Relaxed structures: Pnnm FeAs2(010) on Fdd2 Ba3P4(010)

6 cells of FeAs2(010) on 2 of Ba3P4(010), with [10-2] along [101]; the film is strained by +3.8% and −1.9% in the plane and −0.1% along its normal. The learned potential PET-MAD placed the film on the substrate, for up to three pairs of terminations. DFT then relaxed up to 6 Å on each side of the interface, with the rest of the substrate held and the rest of the film rigid, and the same atoms of each slab alone.

The interface (96 As, 30 Ba, 48 Fe and 40 P atoms), relaxed in r2SCAN+rVV10:
214
Lattice="3.0919 7.4118 0 -9.2758 7.4118 0 0 0 60.48" pbc="T T F"
Ba -4.43 3.88 7.639
Ba -7.522 11.292 7.639
P -1.358 5.068 7.707
P -4.45 12.479 7.707
P -6.222 6.246 9.038
P -0.038 6.246 9.038
P -6.206 8.542 8.982
P -0.022 8.542 8.982
Ba -3.05 7.273 9.269
Ba -6.142 14.685 9.269
P -7.563 9.699 10.381
P -1.379 9.699 10.381
Ba -1.422 3.569 10.582
Ba -4.514 10.981 10.582
Ba -6.131 7.348 12.135
Ba 0.053 7.348 12.135
P -2.956 5.961 12.24
P -6.048 13.373 12.24
Ba -4.635 3.706 13.645
P -1.584 4.859 13.589
Ba -7.727 11.118 13.645
P -4.676 12.271 13.589
P -1.584 2.552 13.702
P -4.676 9.964 13.702
P -6.054 8.847 15.038
P 0.13 8.847 15.038
Ba -9.222 7.49 15.123
Ba -3.039 7.49 15.123
Ba -1.493 3.784 16.722
Ba -4.585 11.195 16.722
P -4.508 5.141 16.807
P 1.676 5.141 16.807
P -3.13 6.258 18.143
P -6.222 13.67 18.143
Ba -6.181 7.412 18.2
Ba 0.003 7.412 18.2
P -0.038 1.154 18.256
P -3.13 8.565 18.256
P -1.416 2.271 19.593
P -4.508 9.683 19.593
Ba -7.677 11.04 19.677
Ba -1.493 11.04 19.677
Ba -3.039 7.334 21.276
Ba -6.13 14.746 21.276
P -6.054 5.977 21.361
P 0.13 5.977 21.361
P -4.676 4.859 22.698
P 1.508 4.859 22.698
Ba -1.543 3.706 22.754
P -7.768 9.964 22.81
P -1.584 9.964 22.81
Ba -4.635 11.118 22.754
P 0.107 1.438 24.109
P -2.969 8.846 24.149
Ba 0.171 7.471 24.216
Ba -6.282 7.421 24.291
Ba -4.543 3.738 25.791
P -1.405 5.058 25.858
Ba -7.743 11.075 25.917
P -4.613 12.455 26.08
Ba -3.07 7.399 27.022
P -6.143 6.1 27.232
P 0.012 6.197 27.175
P 0.133 8.442 27.244
P -6.416 8.283 27.595
Ba -6.243 14.488 28.327
P -1.167 9.4 28.701
Ba -4.221 10.506 28.666
Ba -1.703 4.19 28.95
P -6.68 8.454 29.909
As 1.243 3.496 30.541
As -3.39 7.076 30.517
As -1.181 1.757 30.729
As -5.945 6.084 30.833
As -0.906 8.392 30.821
As -5.559 12.225 30.772
Fe -8.31 8.821 31.509
Fe -5.998 9.982 31.508
Fe -4.031 5.061 31.643
Fe -1.549 6.268 31.64
Fe -3.484 11.371 31.649
Fe 0.853 7.347 31.681
As -2.046 4.014 32.299
As 0.472 5.201 32.3
As -4.061 9.057 32.252
As -1.562 10.298 32.349
As -6.218 14.066 32.298
As -6.612 7.774 32.515
As 0.335 2.191 33.638
As -4.335 5.911 33.728
As -1.781 7.13 33.717
As 0.788 8.346 33.701
As -6.389 10.876 33.665
As -3.847 12.127 33.739
Fe -1.666 3.125 34.469
Fe 0.902 4.357 34.478
Fe -3.726 8.111 34.48
Fe -1.17 9.34 34.49
Fe -5.811 13.069 34.508
Fe -6.294 6.889 34.569
As -3.617 4.1 35.313
As -1.045 5.321 35.308
As 1.505 6.57 35.318
As -8.282 7.841 35.317
As -5.684 9.09 35.313
As -3.119 10.299 35.313
As -1.309 2.276 36.653
As 1.267 3.511 36.653
As -5.947 5.982 36.653
As -3.371 7.217 36.653
As -0.794 8.452 36.653
As -5.432 12.158 36.653
Fe -3.995 5.012 37.465
Fe -1.418 6.247 37.465
Fe 1.158 7.483 37.465
Fe -8.633 8.718 37.465
Fe -6.056 9.953 37.465
Fe -3.48 11.189 37.465
As -2.036 4.047 38.28
As 0.54 5.282 38.28
As -6.674 7.753 38.28
As -4.098 8.988 38.28
As -1.521 10.223 38.28
As -6.159 13.929 38.28
As 0.284 2.191 39.624
As -4.354 5.897 39.624
As -1.778 7.133 39.624
As 0.799 8.368 39.624
As -6.416 10.838 39.624
As -3.839 12.074 39.624
Fe -1.673 3.158 40.437
Fe 0.903 4.393 40.437
Fe -6.311 6.864 40.437
Fe -3.734 8.099 40.437
Fe -1.158 9.334 40.437
Fe -5.796 13.04 40.437
As -3.629 4.125 41.252
As -1.052 5.361 41.252
As 1.525 6.596 41.252
As -8.266 7.831 41.252
As -5.69 9.067 41.252
As -3.113 10.302 41.252
As -1.309 2.276 42.596
As 1.267 3.511 42.596
As -5.947 5.982 42.596
As -3.371 7.217 42.596
As -0.794 8.452 42.596
As -5.432 12.158 42.596
Fe -3.995 5.012 43.408
Fe -1.418 6.247 43.408
Fe 1.158 7.483 43.408
Fe -8.633 8.718 43.408
Fe -6.056 9.953 43.408
Fe -3.48 11.189 43.408
As -2.036 4.047 44.224
As 0.54 5.282 44.224
As -6.674 7.753 44.224
As -4.098 8.988 44.224
As -1.521 10.223 44.224
As -6.159 13.929 44.224
As 0.284 2.191 45.567
As -4.354 5.897 45.567
As -1.778 7.133 45.567
As 0.799 8.368 45.567
As -6.416 10.838 45.567
As -3.839 12.074 45.567
Fe -1.673 3.158 46.38
Fe 0.903 4.393 46.38
Fe -6.311 6.864 46.38
Fe -3.734 8.099 46.38
Fe -1.158 9.334 46.38
Fe -5.796 13.04 46.38
As -3.629 4.125 47.195
As -1.052 5.361 47.195
As 1.525 6.596 47.195
As -8.266 7.831 47.195
As -5.69 9.067 47.195
As -3.113 10.302 47.195
As -1.309 2.252 48.517
As 1.268 3.487 48.517
As -5.947 5.957 48.517
As -3.37 7.193 48.517
As -0.794 8.428 48.517
As -5.431 12.134 48.517
Fe -3.993 5.017 49.328
Fe -1.417 6.253 49.328
Fe 1.16 7.488 49.328
Fe -8.631 8.723 49.328
Fe -6.054 9.958 49.328
Fe -3.478 11.194 49.328
As -2.031 4.055 50.104
As 0.545 5.29 50.104
As -6.669 7.761 50.104
As -4.093 8.996 50.104
As -1.516 10.232 50.104
As -6.154 13.937 50.104
As 0.27 2.216 51.502
As -4.368 5.922 51.502
As -1.792 7.157 51.502
As 0.785 8.393 51.502
As -6.43 10.863 51.502
As -3.853 12.098 51.502
Fe -1.708 3.219 52.174
Fe 0.868 4.454 52.174
Fe -6.346 6.925 52.174
Fe -3.77 8.16 52.174
Fe -1.193 9.395 52.174
Fe -5.831 13.101 52.174
As -3.667 4.07 53.104
As -1.09 5.305 53.104
As 1.487 6.541 53.104
As -8.305 7.776 53.104
As -5.728 9.011 53.104
As -3.151 10.246 53.104

The strained slab of Pnnm FeAs2(010) alone (96 As and 48 Fe atoms), relaxed in r2SCAN+rVV10:
144
Lattice="3.0919 7.4118 0 -9.2758 7.4118 0 0 0 35.84" pbc="T T F"
As -1.549 2.325 6.667
As 1.028 3.56 6.667
As -6.187 6.03 6.668
As -3.61 7.266 6.666
As -1.034 8.501 6.667
As -5.672 12.207 6.666
Fe 0.418 1.49 7.658
Fe -4.22 5.196 7.658
Fe -1.644 6.431 7.658
Fe 0.933 7.667 7.658
Fe -6.281 10.137 7.658
Fe -3.705 11.372 7.658
As -2.233 4.163 8.298
As 0.344 5.399 8.298
As -6.871 7.87 8.298
As -4.294 9.104 8.298
As -1.717 10.34 8.298
As -6.355 14.046 8.298
As 0.086 2.341 9.707
As -4.552 6.047 9.707
As -1.976 7.282 9.707
As 0.601 8.517 9.707
As -6.613 10.988 9.707
As -4.037 12.223 9.707
Fe -1.879 3.293 10.492
Fe 0.697 4.529 10.492
Fe -6.517 6.999 10.492
Fe -3.941 8.234 10.492
Fe -1.364 9.47 10.492
Fe -6.002 13.176 10.492
As -3.84 4.246 11.308
As -1.264 5.481 11.308
As 1.313 6.716 11.308
As -8.478 7.952 11.308
As -5.902 9.187 11.308
As -3.325 10.422 11.308
As -1.519 2.414 12.649
As 1.058 3.65 12.649
As -6.157 6.12 12.649
As -3.58 7.356 12.649
As -1.004 8.591 12.649
As -5.641 12.297 12.649
Fe 0.433 1.445 13.462
Fe -4.205 5.151 13.462
Fe -1.628 6.386 13.462
Fe 0.948 7.621 13.462
Fe -6.266 10.092 13.462
Fe -3.69 11.327 13.462
As -2.246 4.185 14.277
As 0.331 5.42 14.277
As -6.884 7.891 14.277
As -4.307 9.127 14.277
As -1.731 10.362 14.277
As -6.369 14.068 14.277
As 0.074 2.33 15.621
As -4.564 6.036 15.621
As -1.988 7.271 15.621
As 0.589 8.506 15.621
As -6.625 10.977 15.621
As -4.049 12.212 15.621
Fe -1.883 3.297 16.434
Fe 0.694 4.532 16.434
Fe -6.521 7.002 16.434
Fe -3.944 8.238 16.434
Fe -1.368 9.473 16.434
Fe -6.006 13.179 16.434
As -3.838 4.264 17.249
As -1.262 5.499 17.249
As 1.315 6.735 17.249
As -8.476 7.97 17.249
As -5.9 9.205 17.249
As -3.323 10.441 17.249
As -1.519 2.414 18.593
As 1.058 3.65 18.593
As -6.157 6.12 18.593
As -3.58 7.356 18.593
As -1.004 8.591 18.593
As -5.641 12.297 18.593
Fe 0.433 1.445 19.405
Fe -4.205 5.151 19.405
Fe -1.628 6.386 19.405
Fe 0.948 7.621 19.405
Fe -6.266 10.092 19.405
Fe -3.69 11.327 19.405
As -2.246 4.185 20.221
As 0.331 5.42 20.221
As -6.884 7.891 20.221
As -4.307 9.127 20.221
As -1.731 10.362 20.221
As -6.369 14.068 20.221
As 0.074 2.33 21.564
As -4.564 6.036 21.564
As -1.988 7.271 21.564
As 0.589 8.506 21.564
As -6.625 10.977 21.564
As -4.049 12.212 21.564
Fe -1.883 3.297 22.377
Fe 0.694 4.532 22.377
Fe -6.521 7.002 22.377
Fe -3.944 8.238 22.377
Fe -1.368 9.473 22.377
Fe -6.006 13.179 22.377
As -3.838 4.264 23.192
As -1.262 5.499 23.192
As 1.315 6.735 23.192
As -8.476 7.97 23.192
As -5.9 9.205 23.192
As -3.323 10.441 23.192
As -1.519 2.39 24.514
As 1.058 3.626 24.514
As -6.157 6.096 24.514
As -3.58 7.331 24.514
As -1.003 8.567 24.514
As -5.641 12.273 24.514
Fe 0.435 1.45 25.325
Fe -4.203 5.156 25.325
Fe -1.626 6.391 25.325
Fe 0.95 7.626 25.325
Fe -6.264 10.097 25.325
Fe -3.688 11.332 25.325
As -2.241 4.194 26.101
As 0.336 5.429 26.101
As -6.879 7.9 26.101
As -4.302 9.135 26.101
As -1.726 10.37 26.101
As -6.364 14.076 26.101
As 0.06 2.355 27.499
As -4.578 6.061 27.499
As -2.002 7.296 27.499
As 0.575 8.531 27.499
As -6.64 11.002 27.499
As -4.063 12.237 27.499
Fe -1.918 3.357 28.171
Fe 0.658 4.593 28.171
Fe -6.556 7.063 28.171
Fe -3.979 8.298 28.171
Fe -1.403 9.534 28.171
Fe -6.041 13.24 28.171
As -3.876 4.209 29.101
As -1.3 5.444 29.101
As 1.277 6.679 29.101
As -8.514 7.915 29.101
As -5.938 9.15 29.101
As -3.361 10.385 29.101
